Relaxed structures from a DFT study of N on O's site next to Si on In's site in In2O3 (Ia-3)

They can include metastable forms, forms that only their symmetry keeps from distorting, and reference structures, such as a clean host or a free molecule. Many lattices were held, and may come from another functional. Learned potentials proposed many of the starting structures, and made any amorphous part.

A supercell with the defect (31 In, 1 N, 47 O and 1 Si atoms), relaxed in r2SCAN:
80
Lattice="0 10.157 0 0 0 -10.157 -10.157 0 0" pbc="T T T"
In -2.54 2.194 -10.155
O -6.503 1.35 -9.198
O -3.657 3.736 -9.189
O -8.724 6.438 -9.159
O -1.419 8.825 -9.165
O -4.092 6.515 -8.86
O -0.966 1.422 -8.826
O -9.196 3.679 -8.848
O -6.049 8.738 -8.842
O -8.812 9.191 -8.796
O -3.735 0.964 -8.719
O -6.423 4.117 -8.725
O -1.33 6.048 -8.714
In -5.076 2.548 -7.963
In -0.007 7.612 -7.955
In -7.257 0.01 -7.628
In -2.18 0.011 -7.596
In -7.971 5.082 -7.609
In -2.89 5.077 -7.624
In -10.152 2.549 -7.287
In -5.071 7.616 -7.309
O -8.796 1.002 -6.549
O -1.354 4.066 -6.539
O -6.462 6.069 -6.487
O -3.684 9.172 -6.483
O -6.033 1.441 -6.412
O -4.116 3.641 -6.404
O -9.191 6.523 -6.363
O -0.945 8.727 -6.367
O -3.732 6.412 -6.1
O -6.422 8.831 -6.099
O -1.378 1.297 -6
O -8.759 3.783 -6.014
In -5.03 0.01 -5.087
In -7.614 2.214 -5.084
In -2.522 2.878 -5.071
In -5.108 5.078 -5.083
In -0.065 5.124 -5.084
In -7.644 7.37 -5.084
In -2.504 7.874 -5.095
In -10.079 10.111 -5.07
O -1.653 6.198 -4.311
O -8.476 9.057 -4.267
O -3.561 1.279 -4.082
O -6.573 3.802 -4.089
O -6.354 1.021 -3.657
O -9.188 1.452 -3.745
O -0.946 3.643 -3.745
O -3.762 4.079 -3.654
O -6.155 6.533 -3.734
O -4.002 8.699 -3.734
O -9.124 6.532 -3.381
O -0.996 8.721 -3.38
In -5.058 2.553 -2.86
In -7.929 0.022 -2.585
In -2.184 5.11 -2.559
In -7.327 5.141 -2.521
Si -0.024 7.586 -2.532
In -2.832 10.077 -2.515
In -0.009 2.534 -2.206
In -5.084 7.61 -2.197
O -1.325 0.915 -1.461
O -8.811 4.103 -1.472
O -3.791 6.025 -1.461
N -0.933 6.592 -1.457
O -9.251 8.592 -1.514
O -6.45 9.187 -1.432
O -4.087 1.409 -1.338
O -6.064 3.66 -1.337
O -8.737 1.291 -0.978
O -1.417 3.707 -0.971
O -6.521 6.421 -0.963
O -3.679 8.81 -0.96
In -0.005 5.142 -0.068
In -2.496 7.264 -0.061
In -5.079 0.01 -0.004
In -7.626 2.885 -0.006
In -5.078 5.076 -0.004
In -7.615 7.953 -0.009
In -0.016 10.138 -0.017

A supercell with the defect (31 In, 1 N, 47 O and 1 Si atoms), relaxed in HSE06:
80
Lattice="0 10.157 0 0 0 -10.157 -10.157 0 0" pbc="T T T"
In -5.08 0.009 -10.155
In -2.541 2.198 -10.153
O -6.502 1.349 -9.192
O -3.658 3.738 -9.182
O -8.723 6.436 -9.153
O -1.417 8.828 -9.16
O -9.187 3.681 -8.851
O -4.086 6.516 -8.859
O -0.974 1.423 -8.828
O -6.054 8.739 -8.84
O -8.813 9.185 -8.803
O -3.736 0.971 -8.716
O -6.42 4.112 -8.724
O -1.329 6.055 -8.713
In -5.076 2.55 -7.958
In -0.007 7.612 -7.955
In -7.255 0.01 -7.629
In -2.181 0.01 -7.593
In -7.967 5.083 -7.608
In -2.89 5.08 -7.624
In -10.151 2.55 -7.294
In -5.07 7.616 -7.307
O -8.792 1.01 -6.558
O -1.356 4.057 -6.548
O -6.463 6.072 -6.482
O -3.68 9.169 -6.476
O -6.038 1.443 -6.409
O -4.109 3.641 -6.401
O -9.185 6.526 -6.359
O -0.947 8.726 -6.363
O -3.741 6.41 -6.102
O -6.413 8.834 -6.103
O -1.371 1.297 -6.005
O -8.765 3.784 -6.023
In -5.027 0.014 -5.088
In -7.615 2.218 -5.084
In -2.521 2.874 -5.069
In -5.111 5.073 -5.084
In -0.076 5.123 -5.1
In -7.641 7.375 -5.081
In -2.507 7.869 -5.091
In -10.067 10.114 -5.082
O -1.659 6.189 -4.321
O -8.468 9.067 -4.276
O -3.56 1.277 -4.077
O -6.577 3.803 -4.085
O -0.951 3.644 -3.75
O -6.35 1.027 -3.656
O -9.182 1.452 -3.75
O -3.767 4.071 -3.653
O -6.16 6.531 -3.731
O -4 8.702 -3.73
O -9.126 6.541 -3.375
O -0.999 8.709 -3.374
In -5.058 2.552 -2.855
In -7.927 0.021 -2.588
In -2.183 5.113 -2.563
In -7.321 5.135 -2.514
Si -0.026 7.584 -2.528
In -2.842 10.08 -2.506
In -0.01 2.534 -2.212
In -5.085 7.608 -2.197
O -1.327 0.916 -1.465
O -8.81 4.097 -1.476
O -3.792 6.031 -1.461
N -0.937 6.585 -1.453
O -9.254 8.593 -1.512
O -6.453 9.18 -1.43
O -4.086 1.409 -1.331
O -6.066 3.659 -1.332
O -8.739 1.29 -0.986
O -1.416 3.703 -0.979
O -6.52 6.419 -0.965
O -3.686 8.81 -0.962
In -0.005 5.141 -0.07
In -2.493 7.267 -0.063
In -7.626 2.883 -0.006
In -5.075 5.077 -0.002
In -7.616 7.95 -0.009
In -0.019 10.142 -0.017

A supercell with the defect (31 In, 1 N, 47 O and 1 Si atoms), relaxed in PBEsol:
80
Lattice="0 10.157 0 0 0 -10.157 -10.157 0 0" pbc="T T T"
In -2.54 2.192 -10.155
O -6.502 1.35 -9.196
O -3.659 3.735 -9.187
O -8.724 6.436 -9.159
O -1.419 8.824 -9.166
O -4.087 6.514 -8.854
O -0.968 1.42 -8.825
O -9.194 3.683 -8.847
O -6.053 8.739 -8.837
O -8.813 9.188 -8.799
O -3.735 0.966 -8.72
O -6.423 4.115 -8.726
O -1.331 6.049 -8.721
In -5.075 2.548 -7.964
In -0.007 7.612 -7.959
In -7.257 0.009 -7.629
In -2.178 0.011 -7.596
In -7.97 5.082 -7.609
In -2.89 5.078 -7.625
In -10.152 2.551 -7.288
In -5.07 7.615 -7.303
O -8.796 1.002 -6.547
O -1.353 4.071 -6.533
O -6.457 6.07 -6.484
O -3.686 9.17 -6.479
O -6.035 1.439 -6.413
O -4.112 3.643 -6.405
O -9.185 6.522 -6.369
O -0.948 8.73 -6.373
O -3.723 6.41 -6.088
O -6.425 8.832 -6.093
O -1.375 1.302 -6.001
O -8.76 3.781 -6.016
In -5.031 0.013 -5.086
In -7.614 2.211 -5.085
In -2.521 2.878 -5.07
In -5.109 5.074 -5.082
In -0.06 5.126 -5.085
In -7.642 7.364 -5.081
In -2.504 7.883 -5.092
In -10.083 10.112 -5.071
O -1.604 6.244 -4.272
O -8.508 9.029 -4.245
O -3.566 1.284 -4.078
O -6.569 3.795 -4.086
O -6.36 1.018 -3.661
O -9.187 1.448 -3.746
O -0.948 3.651 -3.745
O -3.758 4.082 -3.657
O -6.15 6.527 -3.734
O -4.009 8.703 -3.734
O -9.108 6.508 -3.391
O -1.014 8.748 -3.388
In -5.06 2.553 -2.861
In -7.934 0.019 -2.584
In -2.182 5.108 -2.555
Si -0.03 7.582 -2.564
In -7.326 5.138 -2.52
In -2.836 10.077 -2.513
In -0.01 2.533 -2.207
In -5.085 7.609 -2.196
O -1.328 0.921 -1.459
O -8.811 4.096 -1.47
O -3.789 6.026 -1.457
N -0.933 6.588 -1.459
O -9.257 8.592 -1.519
O -6.453 9.184 -1.429
O -4.087 1.404 -1.339
O -6.066 3.663 -1.339
O -8.74 1.291 -0.981
O -1.416 3.707 -0.974
O -6.518 6.421 -0.965
O -3.683 8.807 -0.961
In -0.002 5.144 -0.073
In -2.492 7.261 -0.065
In -5.08 0.008 -0.002
In -7.627 2.885 -0.006
In -5.078 5.076 -0.003
In -7.62 7.953 -0.013
In -0.018 10.135 -0.021

A supercell with the defect (31 In, 1 N, 47 O and 1 Si atoms), relaxed in RPBE:
80
Lattice="0 10.157 0 0 0 -10.157 -10.157 0 0" pbc="T T T"
In -2.541 2.19 -10.156
O -6.513 1.345 -9.201
O -3.649 3.74 -9.192
O -8.714 6.432 -9.164
O -1.433 8.828 -9.17
O -9.201 3.674 -8.852
O -4.09 6.524 -8.864
O -0.962 1.431 -8.83
O -6.05 8.728 -8.846
O -8.819 9.191 -8.787
O -3.741 0.961 -8.71
O -6.418 4.119 -8.716
O -1.324 6.044 -8.711
In -5.076 2.548 -7.965
In -0.007 7.613 -7.959
In -7.259 0.009 -7.629
In -2.176 0.014 -7.595
In -7.972 5.081 -7.609
In -2.889 5.076 -7.624
In -10.151 2.551 -7.283
In -5.069 7.615 -7.308
O -8.806 0.994 -6.552
O -1.343 4.079 -6.538
O -6.45 6.067 -6.498
O -3.691 9.174 -6.493
O -6.032 1.449 -6.406
O -4.115 3.631 -6.398
O -9.189 6.533 -6.364
O -0.943 8.722 -6.368
O -3.716 6.405 -6.088
O -6.432 8.836 -6.093
O -1.386 1.297 -5.992
O -8.747 3.787 -6.006
In -5.028 0.013 -5.086
In -7.615 2.207 -5.083
In -2.519 2.882 -5.068
In -5.109 5.074 -5.082
In -0.048 5.13 -5.072
In -7.641 7.366 -5.088
In -2.504 7.883 -5.098
In -10.093 10.109 -5.057
O -1.611 6.24 -4.275
O -8.502 9.031 -4.245
O -3.549 1.276 -4.081
O -6.583 3.802 -4.09
O -9.193 1.457 -3.748
O -0.94 3.643 -3.748
O -6.145 6.54 -3.744
O -4.015 8.69 -3.743
O -6.352 1.013 -3.649
O -3.761 4.088 -3.647
O -9.111 6.506 -3.382
O -1.01 8.75 -3.376
In -5.057 2.553 -2.86
In -7.935 0.023 -2.58
In -2.179 5.109 -2.552
Si -0.03 7.581 -2.555
In -7.338 5.146 -2.532
In -2.825 10.066 -2.522
In -0.012 2.533 -2.201
In -5.086 7.609 -2.198
O -1.319 0.916 -1.472
O -8.82 4.101 -1.483
O -3.795 6.02 -1.47
N -0.931 6.596 -1.456
O -9.256 8.585 -1.514
O -6.445 9.188 -1.44
O -4.086 1.411 -1.338
O -6.067 3.654 -1.337
O -8.728 1.286 -0.971
O -1.428 3.715 -0.968
O -6.531 6.414 -0.965
O -3.672 8.811 -0.959
In -0.002 5.147 -0.073
In -2.493 7.258 -0.065
In -5.079 0.009 -0.005
In -7.628 2.888 -0.007
In -5.08 5.075 -0.006
In -7.621 7.956 -0.016
In -0.018 10.132 -0.021
